Relaxed structures: Sr2BiI

The I and Bi atoms of Sr2BiI were arranged in different patterns on the sites that they share. All patterns used one cell of 16 atoms with 8 of these sites, and the atoms and the lattice relaxed.

Sr2BiI (P4/mmm), P2/m order with 67% unlike pairs, relaxed in r2SCAN:
{"group": "P4/mmm", "cell": {"a": 4.874, "c": 6.684}, "sites": [["Bi", "1a", 0, 0, 0], ["I", "1d", 0.5, 0.5, 0.5], ["Sr", "1b", 0, 0, 0.5], ["Sr", "1c", 0.5, 0.5, 0]]}

Sr2BiI (started in P4/mmm), P2/m order with 67% unlike pairs, relaxed in PBEsol:
{"group": "Pmmm", "cell": {"a": 4.788, "b": 4.79, "c": 6.601}, "sites": [["Bi", "1a", 0, 0, 0], ["I", "1h", 0.5, 0.5, 0.5], ["Sr", "1c", 0, 0, 0.5], ["Sr", "1f", 0.5, 0.5, 0]]}

Sr2BiI (Imma), relaxed in PBEsol:
{"group": "Imma", "cell": {"a": 9.577, "b": 13.624, "c": 9.483}, "sites": [["Bi", "4b", 0, 0, 0.5], ["Bi", "4c", 0.25, 0.25, 0.25], ["I", "4a", 0, 0, 0], ["I", "4d", 0.25, 0.25, 0.75], ["Sr", "4e", 0, 0.25, 0.0252], ["Sr", "4e", 0, 0.25, 0.4848], ["Sr", "8g", 0.25, 0.0116, 0.25]]}

Sr2BiI (R-3m), P2/m order with 50% unlike pairs, relaxed in r2SCAN:
{"group": "R-3m", "cell": {"a": 4.918, "c": 23.685}, "sites": [["Bi", "3b", 0, 0, 0.5], ["I", "3a", 0, 0, 0], ["Sr", "6c", 0, 0, 0.2379]]}

Sr2BiI (started in R-3m), P2/m order with 50% unlike pairs, relaxed in PBEsol:
{"group": "C2/m", "cell": {"a": 8.408, "b": 4.855, "c": 8.212, "beta": 109.94}, "sites": [["Bi", "2d", 0, 0.5, 0.5], ["I", "2a", 0, 0, 0], ["Sr", "4i", 0.2391, 0, 0.7174]]}
